Relaxed structures from a DFT study of interstitial H in amorphous In-Ga-Zn oxide (In:Ga:Zn = 1:4:1)

They can include metastable forms and reference structures, such as a clean host or a free molecule. Learned potentials proposed many of the starting structures, and made any amorphous part.

A periodic cell (Ga48HIn12O102Zn12, charge +1), relaxed in r2SCAN:
175
Lattice="12.821 0 0 0 12.821 0 0 0 12.821" pbc="T T T"
O 6.059 4.979 0.144
O 10.898 1.563 0.243
O 11.839 11.315 0.243
Ga 4.467 1.309 0.305
O 6.288 1.878 0.521
O 0.261 7.784 0.5
O 10.404 8.876 0.495
In 3.645 11.209 0.454
Ga 12.727 1.576 0.628
O 8.768 3.785 0.558
O 1.429 4.879 0.589
In 4.533 6.356 0.742
O 10.674 6.135 0.78
O 2.784 7.438 0.778
Zn 7.624 7.409 0.939
Ga 6.921 3.577 0.952
O 3.567 2.862 1.197
O 7.651 9.364 1.193
O 1.676 10.381 1.187
Ga 7.404 0.552 1.384
O 0.704 0.194 1.529
O 3.783 0.15 1.628
Ga 11.546 7.699 1.558
Ga 9.526 5.048 1.739
Ga 1.476 8.621 1.772
Ga 9.344 9.698 1.775
Ga 0.082 11.219 1.847
O 5.885 7.526 1.875
Zn 10.073 2.191 1.982
O 12.816 2.901 2.003
O 4.496 10.191 2.125
Ga 0.577 4.677 2.222
Ga 6.113 9.35 2.267
O 8.296 6.226 2.439
O 12.411 9.245 2.437
O 8.318 1.698 2.471
Zn 2.325 0.862 2.557
O 6.56 12.365 2.641
O 9.456 11.271 2.71
O 6.634 3.836 2.761
O 4.253 5.508 2.802
O 12.478 6.233 2.759
O 10.389 3.94 2.871
Zn 3.533 3.644 3.006
Zn 6.267 5.716 3.029
O 11.054 1.017 3.14
O 10.048 8.489 3.114
O 1.827 8.045 3.536
Ga 12.524 1.972 3.587
O 1.743 4.38 3.586
O 12.204 11.427 3.648
Zn 5.212 0.574 3.711
Ga 7.833 11.541 3.712
Ga 7.564 2.641 3.858
O 6.966 9.893 3.857
Ga 3.834 10.438 3.855
O 3.694 1.881 3.96
Ga 11.353 9.639 4.022
O 1.184 1.038 4.147
O 2.053 10.921 4.136
In 3.391 6.846 4.161
Ga 10.544 12.396 4.168
In 8.758 7.153 4.28
Ga 12.22 6.704 4.504
O 4.38 8.733 4.474
Ga 10.383 4.17 4.729
O 6.595 6.653 4.67
O 10.488 6.077 4.76
O 4.588 11.841 4.782
O 8.803 12.614 4.839
O 6.478 1.603 4.855
O 12.059 3.107 4.988
O 8.66 3.51 5.035
Ga 0.756 12.209 5.005
O 12.241 8.403 5.14
In 1.314 9.325 5.252
Zn 1.115 4.285 5.396
In 6.251 8.771 5.528
O 10.491 10.479 5.485
Ga 2.915 1.534 5.609
O 11.699 0.223 5.682
O 8.29 8.373 5.84
O 2.698 5.822 5.862
O 0.08 5.957 6.164
O 5.123 4.334 6.329
Ga 6.183 5.822 6.292
O 0.373 10.921 6.348
O 1.939 0.146 6.39
Zn 5.782 2.482 6.414
O 2.344 3.138 6.418
Ga 11.546 1.937 6.509
Ga 4.916 12.022 6.581
O 10.51 4.294 6.659
O 2.453 8.383 6.707
In 8.353 0.424 6.825
O 4.409 1.076 6.769
O 7.816 5.339 6.885
O 5.147 9.983 6.946
O 6.718 12.045 6.915
O 9.8 1.889 7.014
Ga 8.797 3.545 7.026
O 5.379 7.317 7.01
In 9.785 9.072 7.047
Ga 11.391 11.512 6.977
Ga 3.488 4.526 7.159
Ga 1.557 6.826 7.245
Ga 11.32 5.793 7.259
Ga 4.1 8.534 7.548
O 7.325 2.438 7.638
O 12.735 2.569 7.718
O 10.056 7.032 7.802
O 9.711 11.957 7.793
Ga 1.294 12.36 7.999
O 11.324 9.962 8.179
Zn 1.836 2.518 8.302
O 12.317 12.682 8.26
O 2.555 5.705 8.362
Ga 8.573 6.029 8.393
O 0.391 7.786 8.426
O 8.312 9.661 8.441
In 6.423 10.776 8.613
O 3.719 3.333 8.714
O 4.499 11.857 8.675
Zn 4.317 1.034 8.784
O 12.002 5.255 8.869
Ga 0.12 9.541 8.913
O 1.54 10.739 8.867
O 8.831 4.249 8.974
O 2.262 0.762 9.181
Ga 12.229 3.501 9.245
O 3.813 8.798 9.318
Ga 7.295 3.03 9.451
Ga 9.277 11.274 9.495
O 7.66 6.908 9.695
O 7.605 12.077 9.715
Ga 11.575 0.526 9.796
O 5.704 1.833 9.894
O 1.141 3.512 9.905
Zn 12.434 6.799 9.942
Ga 2.151 5.04 10.035
Ga 8.064 8.677 10.031
In 3.26 10.82 10.036
O 11.139 2.292 10.072
H 9.792 4.599 10.147
O 6.175 4.396 10.197
O 6.41 9.436 10.298
Ga 4.571 3.322 10.396
O 10.348 12.3 10.617
O 8.119 2.108 10.816
Ga 4.889 8.575 10.832
O 9.374 9.777 10.781
O 12.563 9.866 10.809
O 1.263 6.401 10.879
O 10.968 7.487 10.94
O 0.103 0.248 11.026
O 10.272 4.698 11.041
Ga 1.893 0.974 11.059
In 6.871 0.417 11.237
Ga 6.673 5.845 11.259
O 3.402 4.57 11.36
O 3.543 1.972 11.523
O 5.257 7.01 11.62
Ga 10.957 9.239 11.576
O 2.221 11.929 11.643
In 9.811 2.746 11.693
O 3.911 9.813 11.749
Ga 0.364 11.378 11.745
Ga 9.976 6.307 11.897
O 8.181 6.604 12.152
O 5.135 12.566 12.215
O 1.153 2.219 12.301
Ga 2.499 3.454 12.639
Zn 10.233 12.433 12.578
Ga 1.44 6.579 12.654
O 8.341 12.734 12.803

A periodic cell (Ga48HIn12O102Zn12, charge +1), relaxed in HSE06:
175
Lattice="12.821 0 0 0 12.821 0 0 0 12.821" pbc="T T T"
O 10.897 1.58 0.241
O 6.046 5.001 0.163
O 11.854 11.333 0.241
Ga 4.467 1.306 0.302
In 3.646 11.204 0.446
O 6.277 1.898 0.54
O 0.273 7.767 0.51
O 10.418 8.891 0.486
Ga 12.725 1.584 0.633
O 8.757 3.796 0.557
O 1.423 4.867 0.591
O 10.659 6.147 0.786
In 4.543 6.385 0.755
O 2.787 7.427 0.769
Zn 7.633 7.409 0.941
Ga 6.914 3.594 0.958
O 3.559 2.86 1.193
O 7.666 9.362 1.203
O 1.686 10.38 1.2
Ga 7.396 0.576 1.385
O 0.693 0.207 1.541
O 3.754 0.142 1.59
Ga 11.551 7.703 1.55
Ga 9.518 5.05 1.741
Ga 1.475 8.621 1.771
Ga 9.359 9.692 1.775
Ga 0.091 11.226 1.838
O 5.892 7.54 1.876
Zn 10.076 2.189 1.996
O 12.796 2.9 2.011
O 4.511 10.204 2.125
Ga 0.573 4.669 2.223
Ga 6.123 9.36 2.264
O 8.303 6.235 2.446
O 12.413 9.244 2.424
O 8.312 1.718 2.472
Zn 2.326 0.861 2.56
O 6.571 12.386 2.648
O 9.462 11.258 2.714
O 6.638 3.857 2.764
O 4.25 5.533 2.815
O 12.482 6.224 2.766
O 10.374 3.945 2.875
Zn 3.531 3.65 2.998
Zn 6.265 5.733 3.039
O 11.049 1.005 3.149
O 10.063 8.485 3.108
O 1.846 8.057 3.53
Ga 12.519 1.958 3.591
O 1.736 4.359 3.579
O 12.214 11.418 3.643
Zn 5.228 0.58 3.749
Ga 7.84 11.539 3.698
Ga 7.564 2.663 3.857
O 6.955 9.905 3.856
Ga 3.851 10.437 3.857
O 3.682 1.868 3.963
Ga 11.367 9.637 4.014
O 1.174 1.028 4.152
In 3.391 6.86 4.169
O 2.075 10.916 4.16
Ga 10.55 12.381 4.174
In 8.771 7.155 4.276
Ga 12.213 6.703 4.502
O 4.389 8.732 4.479
Ga 10.378 4.168 4.731
O 6.616 6.654 4.684
O 10.486 6.076 4.758
O 4.6 11.835 4.795
O 8.806 12.59 4.842
O 6.479 1.635 4.857
O 12.042 3.094 4.986
O 8.656 3.521 5.039
Ga 0.763 12.203 5.007
O 12.266 8.404 5.116
In 1.325 9.326 5.25
Zn 1.132 4.299 5.393
In 6.261 8.767 5.521
O 10.505 10.47 5.48
Ga 2.912 1.532 5.616
O 11.693 0.213 5.685
O 8.301 8.393 5.81
O 2.695 5.829 5.856
O 0.075 5.963 6.164
O 5.12 4.345 6.348
Ga 6.185 5.826 6.3
O 0.378 10.916 6.339
O 1.932 0.151 6.396
Zn 5.787 2.485 6.433
O 2.342 3.139 6.422
Ga 11.539 1.932 6.5
Ga 4.925 12.025 6.588
O 10.502 4.297 6.658
O 2.457 8.384 6.703
In 8.373 0.412 6.815
O 4.405 1.074 6.771
O 7.804 5.335 6.906
O 5.173 9.987 6.943
O 9.791 1.889 6.995
Ga 8.792 3.546 7.029
O 5.381 7.328 6.998
In 9.774 9.076 7.041
Ga 11.397 11.502 6.972
O 6.715 12.084 6.952
Ga 3.483 4.525 7.162
Ga 1.559 6.83 7.245
Ga 11.316 5.79 7.257
Ga 4.11 8.546 7.536
O 7.331 2.446 7.652
O 12.715 2.55 7.723
O 10.047 7.031 7.781
O 9.715 11.951 7.797
Ga 1.288 12.363 8.002
O 11.328 9.946 8.153
Zn 1.824 2.518 8.305
O 12.314 12.666 8.264
O 2.545 5.699 8.356
Ga 8.579 6.024 8.398
O 0.401 7.787 8.434
O 8.302 9.666 8.42
In 6.425 10.788 8.616
O 3.711 3.34 8.718
O 4.491 11.841 8.675
Zn 4.313 1.02 8.79
O 11.982 5.248 8.867
Ga 0.115 9.539 8.905
O 1.532 10.738 8.863
O 8.831 4.251 8.982
O 2.258 0.76 9.182
Ga 12.214 3.496 9.239
O 3.817 8.8 9.306
Ga 7.295 3.032 9.459
Ga 9.275 11.277 9.497
O 7.675 6.91 9.697
O 7.603 12.055 9.743
Ga 11.573 0.527 9.791
O 5.701 1.833 9.894
O 1.124 3.518 9.893
Zn 12.444 6.784 9.942
Ga 2.15 5.028 10.028
Ga 8.056 8.68 10.001
In 3.248 10.806 10.023
O 11.132 2.288 10.075
O 6.177 4.388 10.222
H 9.78 4.592 10.157
O 6.406 9.429 10.27
Ga 4.568 3.314 10.392
O 10.352 12.297 10.614
O 9.379 9.759 10.747
O 8.115 2.107 10.822
Ga 4.89 8.579 10.82
O 12.546 9.864 10.799
O 1.266 6.38 10.887
O 10.971 7.466 10.947
O 0.106 0.246 11.01
O 10.256 4.686 11.047
Ga 1.895 0.96 11.063
In 6.879 0.416 11.241
O 3.392 4.545 11.35
Ga 6.662 5.846 11.272
O 3.541 1.956 11.523
O 5.256 7.022 11.622
Ga 10.947 9.218 11.556
O 2.209 11.911 11.628
In 9.802 2.744 11.695
O 3.926 9.832 11.731
Ga 0.348 11.379 11.726
Ga 9.969 6.294 11.9
O 8.177 6.589 12.154
O 5.162 12.574 12.226
O 1.153 2.208 12.3
Ga 2.496 3.444 12.637
Zn 10.235 12.449 12.573
Ga 1.445 6.563 12.658
O 8.338 12.755 12.812

A periodic cell (Ga48HIn12O102Zn12, charge +1), relaxed in r2SCAN:
175
Lattice="12.821 0 0 0 12.821 0 0 0 12.821" pbc="T T T"
O 8.335 12.711 0
O 6.026 4.947 0.137
Ga 4.458 1.283 0.313
O 10.892 1.555 0.25
O 11.854 11.341 0.264
O 6.279 1.857 0.528
O 0.262 7.784 0.503
O 10.419 8.902 0.496
In 3.635 11.19 0.467
Ga 12.717 1.567 0.649
O 8.75 3.774 0.585
O 1.427 4.871 0.597
In 4.529 6.348 0.748
O 10.651 6.159 0.794
O 2.779 7.425 0.792
Zn 7.648 7.384 0.908
Ga 6.906 3.563 0.954
O 3.531 2.824 1.22
O 7.655 9.34 1.181
O 1.687 10.37 1.222
Ga 7.404 0.542 1.4
Ga 11.539 7.701 1.545
O 3.785 0.128 1.641
O 0.715 0.204 1.562
Ga 9.524 5.049 1.738
Ga 1.467 8.608 1.79
Ga 9.343 9.701 1.765
O 5.904 7.501 1.865
Ga 0.097 11.226 1.855
Zn 10.066 2.192 1.984
O -0.001 2.895 2.02
O 4.508 10.171 2.131
Ga 0.58 4.67 2.231
Ga 6.121 9.321 2.261
O 8.283 6.213 2.446
O 12.409 9.234 2.445
O 8.314 1.692 2.486
Zn 2.34 0.897 2.555
O 9.453 11.272 2.7
O 6.557 12.359 2.659
O 6.581 3.813 2.761
O 4.254 5.505 2.812
O 12.481 6.226 2.757
O 10.396 3.941 2.867
Zn 3.547 3.642 3.017
Zn 6.271 5.709 3.035
O 11.051 1.021 3.149
O 10.038 8.498 3.116
Ga 12.525 1.967 3.603
O 1.751 4.377 3.594
O 1.814 8.026 3.555
Zn 5.223 0.565 3.744
O 12.207 11.425 3.654
Ga 7.834 11.516 3.708
Ga 7.54 2.643 3.852
O 6.979 9.86 3.853
Ga 3.839 10.423 3.857
O 3.71 1.876 3.977
Ga 11.353 9.636 4.022
O 1.194 1.044 4.169
In 3.379 6.827 4.176
O 2.06 10.905 4.153
Ga 10.544 12.394 4.167
In 8.76 7.16 4.27
Ga 12.23 6.712 4.494
O 4.379 8.714 4.478
Ga 10.386 4.182 4.717
O 6.606 6.622 4.692
O 10.493 6.086 4.764
O 4.597 11.821 4.792
O 8.8 12.587 4.836
O 6.506 1.593 4.894
O 12.046 3.111 4.998
O 8.623 3.58 4.993
Ga 0.766 12.199 5.007
O 12.233 8.405 5.148
In 1.312 9.314 5.269
Zn 1.115 4.288 5.401
In 6.246 8.754 5.534
O 10.487 10.478 5.485
Ga 2.898 1.529 5.614
O 11.694 0.223 5.685
O 2.695 5.805 5.881
O 8.282 8.343 5.861
O 0.078 5.956 6.151
O 5.107 4.315 6.346
Ga 6.169 5.802 6.309
O 0.368 10.914 6.35
O 1.949 0.123 6.398
Zn 5.768 2.468 6.436
O 2.319 3.123 6.433
Ga 11.532 1.935 6.516
Ga 4.895 12.01 6.595
O 10.462 4.304 6.663
O 2.453 8.366 6.716
In 8.346 0.4 6.808
O 4.399 1.07 6.774
O 9.756 1.899 6.933
Ga 8.751 3.542 6.94
O 6.698 12.055 6.935
O 7.775 5.292 6.971
O 5.378 7.305 7.02
In 9.776 9.085 7.044
O 5.148 9.972 6.955
Ga 11.392 11.51 6.976
Ga 3.471 4.503 7.179
Ga 11.318 5.792 7.237
Ga 1.549 6.812 7.263
Ga 4.098 8.523 7.558
O 7.325 2.486 7.67
O 12.687 2.581 7.743
O 10.061 7.042 7.79
O 9.713 11.969 7.801
Ga 1.292 12.345 8.006
O 11.314 9.962 8.181
Zn 1.778 2.514 8.316
O 12.317 12.672 8.254
O 2.543 5.685 8.38
Ga 8.572 6.096 8.392
O 0.383 7.782 8.431
O 8.302 9.669 8.443
In 6.408 10.783 8.629
O 3.695 3.301 8.726
O 4.475 11.85 8.677
Zn 4.281 1.031 8.789
O 12.051 5.259 8.818
Ga 0.107 9.531 8.922
O 1.53 10.726 8.878
O 8.838 4.317 9.053
O 2.244 0.758 9.187
Ga 12.172 3.516 9.294
O 3.81 8.788 9.326
Ga 7.235 2.977 9.486
Ga 9.269 11.268 9.498
O 7.627 6.931 9.689
O 7.601 12.082 9.722
Ga 11.56 0.505 9.785
H 9.54 4.39 9.797
O 5.682 1.812 9.91
O 1.1 3.5 9.929
Zn 12.41 6.782 9.941
O 11.078 2.251 10.023
Ga 2.114 5.025 10.049
Ga 8.045 8.688 10.041
In 3.248 10.806 10.051
O 6.156 4.381 10.193
O 6.395 9.451 10.314
Ga 4.54 3.311 10.41
O 10.355 12.265 10.626
O 8.117 2.114 10.84
Ga 4.884 8.566 10.841
O 9.355 9.77 10.787
O 12.539 9.852 10.814
O 1.244 6.399 10.886
O 10.941 7.458 10.934
O 0.092 0.24 11.012
O 10.403 4.631 11.029
Ga 1.876 0.962 11.068
In 6.875 0.402 11.263
Ga 6.67 5.819 11.269
O 3.378 4.555 11.368
O 3.53 1.959 11.537
O 5.267 7.003 11.629
Ga 10.933 9.199 11.562
In 9.832 2.783 11.701
Ga 0.338 11.372 11.736
O 2.201 11.915 11.653
O 3.894 9.793 11.761
Ga 10.013 6.181 11.861
O 8.203 6.523 12.142
O 5.122 12.547 12.211
O 1.138 2.203 12.312
Zn 10.233 12.436 12.583
Ga 2.482 3.437 12.654
Ga 1.434 6.572 12.66

A periodic cell (Ga48HIn12O102Zn12, charge +1), relaxed in HSE06:
175
Lattice="12.821 0 0 0 12.821 0 0 0 12.821" pbc="T T T"
O 8.331 12.731 0.01
O 10.89 1.572 0.248
O 6.016 4.973 0.16
Ga 4.458 1.281 0.306
O 11.866 11.354 0.258
O 6.267 1.878 0.547
O 0.273 7.765 0.514
O 10.432 8.916 0.489
In 3.635 11.185 0.457
O 8.735 3.785 0.588
O 1.423 4.859 0.6
Ga 12.714 1.576 0.65
O 10.633 6.173 0.808
In 4.537 6.377 0.763
O 2.782 7.415 0.779
Zn 7.653 7.382 0.916
Ga 6.895 3.58 0.964
O 3.532 2.827 1.212
O 7.668 9.338 1.191
O 1.693 10.369 1.228
Ga 7.393 0.566 1.4
Ga 11.543 7.705 1.54
O 3.75 0.121 1.595
O 0.699 0.215 1.571
Ga 9.513 5.05 1.742
Ga 1.466 8.608 1.786
Ga 9.356 9.693 1.766
Ga 0.103 11.232 1.844
O 5.907 7.515 1.87
Zn 10.067 2.189 1.996
O 12.8 2.894 2.025
O 4.519 10.184 2.131
Ga 0.578 4.661 2.233
Ga 6.129 9.332 2.257
O 12.412 9.23 2.433
O 8.306 1.709 2.489
O 8.286 6.22 2.459
Zn 2.338 0.889 2.558
O 9.458 11.258 2.703
O 6.565 12.381 2.666
O 6.581 3.83 2.767
O 4.249 5.53 2.825
O 12.49 6.215 2.767
O 10.38 3.944 2.87
Zn 3.546 3.645 3.007
Zn 6.267 5.725 3.048
O 10.052 8.492 3.112
O 11.046 1.008 3.155
O 1.838 8.041 3.546
Ga 12.519 1.954 3.603
O 1.746 4.348 3.587
O 12.216 11.414 3.647
Ga 7.839 11.513 3.69
Zn 5.242 0.572 3.788
Ga 7.54 2.663 3.851
O 6.965 9.874 3.852
Ga 3.856 10.424 3.86
O 3.699 1.861 3.978
Ga 11.368 9.632 4.015
O 1.183 1.033 4.172
In 3.382 6.844 4.183
O 2.082 10.903 4.173
Ga 10.55 12.378 4.169
In 8.773 7.161 4.269
Ga 12.223 6.707 4.495
O 4.388 8.716 4.486
Ga 10.382 4.177 4.718
O 6.625 6.623 4.707
O 10.492 6.082 4.764
O 4.608 11.816 4.807
O 8.804 12.56 4.836
O 6.51 1.623 4.902
O 12.027 3.096 4.993
O 8.62 3.59 4.995
Ga 0.772 12.193 5.007
O 12.261 8.403 5.125
In 1.325 9.315 5.263
Zn 1.135 4.303 5.397
In 6.256 8.751 5.528
O 10.502 10.466 5.482
Ga 2.896 1.527 5.619
O 11.686 0.212 5.687
O 8.293 8.369 5.829
O 2.692 5.813 5.873
O 0.073 5.958 6.153
Ga 6.173 5.808 6.319
O 0.376 10.909 6.339
O 1.941 0.128 6.403
O 2.321 3.124 6.435
O 5.106 4.329 6.363
Ga 11.521 1.928 6.504
Zn 5.773 2.473 6.459
Ga 4.904 12.014 6.604
O 10.453 4.303 6.661
O 2.457 8.368 6.713
In 8.37 0.379 6.794
O 4.396 1.069 6.777
O 9.744 1.895 6.914
Ga 8.744 3.542 6.936
O 7.769 5.292 6.988
O 5.38 7.316 7.009
In 9.767 9.089 7.039
O 5.175 9.976 6.954
Ga 11.4 11.498 6.971
O 6.696 12.095 6.974
Ga 3.468 4.503 7.18
Ga 11.311 5.786 7.235
Ga 1.551 6.818 7.262
Ga 4.109 8.536 7.546
O 7.329 2.505 7.686
O 12.669 2.56 7.742
O 10.053 7.042 7.766
O 9.717 11.958 7.802
Ga 1.286 12.348 8.008
O 11.32 9.945 8.155
Zn 1.769 2.513 8.314
O 12.313 12.655 8.258
O 2.532 5.678 8.371
Ga 8.58 6.092 8.398
O 0.393 7.779 8.441
O 8.293 9.675 8.425
In 6.411 10.794 8.632
O 3.689 3.308 8.728
O 4.469 11.834 8.676
Zn 4.278 1.019 8.794
O 12.016 5.25 8.822
Ga 0.103 9.527 8.915
O 1.523 10.724 8.871
O 8.84 4.325 9.068
O 2.24 0.756 9.187
Ga 12.162 3.507 9.282
O 3.814 8.788 9.315
Ga 7.233 2.981 9.497
Ga 9.269 11.27 9.5
O 7.643 6.934 9.69
O 7.602 12.06 9.749
Ga 11.56 0.508 9.782
H 9.535 4.396 9.806
O 5.68 1.813 9.909
O 1.087 3.504 9.912
Zn 12.416 6.764 9.943
O 11.075 2.249 10.029
Ga 2.113 5.014 10.041
Ga 8.039 8.692 10.014
In 3.236 10.792 10.036
O 6.157 4.374 10.222
O 6.391 9.445 10.289
Ga 4.536 3.303 10.406
O 10.359 12.264 10.621
O 8.116 2.111 10.845
Ga 4.885 8.569 10.831
O 9.363 9.755 10.755
O 12.527 9.851 10.803
O 1.247 6.377 10.893
O 10.945 7.441 10.945
O 0.095 0.238 10.999
Ga 1.878 0.949 11.069
O 10.389 4.625 11.054
In 6.885 0.4 11.267
Ga 6.659 5.822 11.284
O 3.367 4.531 11.356
O 3.528 1.943 11.534
Ga 10.926 9.184 11.547
O 5.265 7.015 11.632
O 2.192 11.897 11.634
In 9.822 2.786 11.703
O 3.91 9.813 11.742
Ga 0.326 11.372 11.717
Ga 10.004 6.177 11.872
O 8.196 6.518 12.146
O 5.152 12.556 12.223
O 1.14 2.192 12.31
Zn 10.234 12.454 12.576
Ga 2.48 3.428 12.652
Ga 1.437 6.555 12.663

A periodic cell (Ga48HIn12O102Zn12, charge +1), relaxed in r2SCAN:
175
Lattice="12.821 0 0 0 12.821 0 0 0 12.821" pbc="T T T"
O 5.977 4.94 0.126
O 10.893 1.598 0.19
Ga 4.447 1.293 0.286
O 11.814 11.378 0.252
O 6.249 1.833 0.494
O 0.202 7.736 0.527
O 10.39 8.958 0.503
Ga 12.708 1.574 0.621
O 8.725 3.792 0.569
O 1.476 4.87 0.633
In 3.318 11.034 0.569
In 4.499 6.366 0.759
O 2.741 7.456 0.803
Ga 6.886 3.564 0.934
O 10.548 6.233 0.881
Zn 7.636 7.368 0.915
O 3.487 2.756 1.246
O 7.599 9.341 1.166
O 1.531 10.28 1.292
O 3.736 0.051 1.437
Ga 7.419 0.56 1.393
O 0.736 0.198 1.515
Ga 11.459 7.716 1.56
Ga 9.474 5.04 1.763
Ga 9.282 9.717 1.765
Ga 0.015 11.278 1.85
Zn 10.077 2.2 1.931
O 5.878 7.502 1.867
Ga 1.344 8.515 1.884
O 0.013 2.878 2.005
O 4.445 10.164 2.155
Ga 0.602 4.643 2.258
Ga 6.075 9.317 2.266
Zn 2.385 0.949 2.483
O 8.32 1.715 2.466
O 8.215 6.184 2.478
O 12.345 9.139 2.503
O 6.536 12.38 2.635
O 6.541 3.783 2.746
O 9.401 11.299 2.677
O 4.233 5.504 2.814
O 12.513 6.183 2.775
O 10.38 3.924 2.857
Zn 3.569 3.636 3.033
O 11.064 1 3.086
Zn 6.246 5.689 3.052
O 9.942 8.519 3.129
Ga 12.534 1.942 3.586
O 1.77 4.308 3.615
O 1.771 7.965 3.631
O 12.164 11.395 3.63
Ga 7.805 11.528 3.712
Zn 5.276 0.564 3.809
O 3.719 1.822 3.93
Ga 7.563 2.667 3.852
O 6.911 9.895 3.854
Ga 3.817 10.406 3.904
Ga 11.289 9.608 4.042
O 1.212 1.007 4.121
Ga 10.523 12.411 4.146
In 3.391 6.813 4.221
O 2.032 10.863 4.172
In 8.72 7.121 4.3
Ga 12.239 6.705 4.492
O 4.358 8.706 4.505
Ga 10.384 4.179 4.71
O 10.489 6.087 4.723
O 6.533 6.643 4.701
O 4.571 11.826 4.801
O 8.785 12.606 4.823
O 6.53 1.611 4.895
O 12.064 3.096 4.968
O 8.622 3.602 5.005
Ga 0.761 12.188 4.994
O 12.178 8.391 5.187
In 1.269 9.289 5.314
Zn 1.1 4.266 5.416
O 10.459 10.48 5.492
O 11.706 0.228 5.645
Ga 2.9 1.507 5.587
In 6.231 8.763 5.553
O 8.268 8.373 5.837
O 2.701 5.787 5.908
O 0.093 5.958 6.147
Ga 6.176 5.83 6.35
O 0.348 10.914 6.35
O 1.949 0.108 6.382
Zn 5.78 2.485 6.437
O 2.336 3.099 6.42
O 5.123 4.331 6.38
Ga 11.546 1.947 6.503
O 10.513 4.308 6.633
Ga 4.887 12.014 6.607
In 8.326 0.445 6.803
O 4.404 1.074 6.75
O 2.441 8.353 6.753
O 9.777 1.909 6.897
O 7.828 5.387 6.903
O 6.702 12.037 6.89
Ga 8.792 3.571 7.012
In 9.793 9.035 7.032
O 5.118 9.982 6.973
Ga 11.371 11.519 6.955
O 5.367 7.327 7.064
Ga 3.473 4.485 7.187
Ga 11.333 5.796 7.24
Ga 1.541 6.791 7.296
O 7.33 2.43 7.632
Ga 4.082 8.533 7.599
O 12.694 2.602 7.734
O 10.07 7.023 7.817
O 9.721 12.013 7.778
Ga 1.286 12.339 7.991
O 11.293 9.977 8.187
O 12.317 12.683 8.224
Zn 1.766 2.498 8.307
O 2.549 5.661 8.403
O 8.319 9.676 8.411
Ga 8.615 5.994 8.451
O 0.379 7.781 8.46
In 6.433 10.803 8.607
O 3.701 3.261 8.724
O 4.5 11.883 8.682
Zn 4.315 1.075 8.776
O 12.134 5.279 8.788
O 8.839 4.215 8.941
Ga 0.088 9.529 8.923
O 1.52 10.727 8.882
O 2.257 0.736 9.184
Ga 12.156 3.549 9.301
Ga 7.323 3.113 9.426
O 3.794 8.824 9.379
Ga 9.308 11.249 9.447
Ga 11.544 0.53 9.739
O 7.655 6.912 9.703
O 7.654 12.105 9.664
O 5.748 1.864 9.885
O 1.096 3.467 9.934
O 11.058 2.261 9.963
Zn 12.389 6.763 9.98
Ga 8.065 8.675 9.992
In 3.253 10.851 10.042
Ga 2.092 4.997 10.064
O 6.144 4.441 10.162
O 6.421 9.461 10.28
Ga 4.584 3.32 10.391
O 10.371 12.262 10.598
O 9.338 9.783 10.765
O 12.506 9.857 10.812
O 8.152 2.28 10.858
O 1.252 6.387 10.904
O 10.915 7.479 10.942
Ga 4.915 8.607 10.857
O 0.081 0.275 10.979
In 7.063 0.554 11.14
Ga 1.875 0.959 11.051
O 10.871 4.685 11.294
Ga 6.672 5.843 11.27
O 3.378 4.498 11.366
O 3.586 1.871 11.52
In 9.903 2.955 11.612
Ga 10.894 9.212 11.564
O 5.277 7.046 11.657
Ga 0.254 11.404 11.684
O 2.145 11.868 11.658
O 4.068 9.954 11.785
Ga 10.059 6.166 11.893
O 5.282 12.527 11.941
O 8.223 6.461 12.166
H 5.536 11.629 12.196
O 1.173 2.186 12.311
Zn 10.22 12.508 12.544
Ga 2.48 3.438 12.672
Ga 1.405 6.563 12.679
O 8.315 12.723 12.793
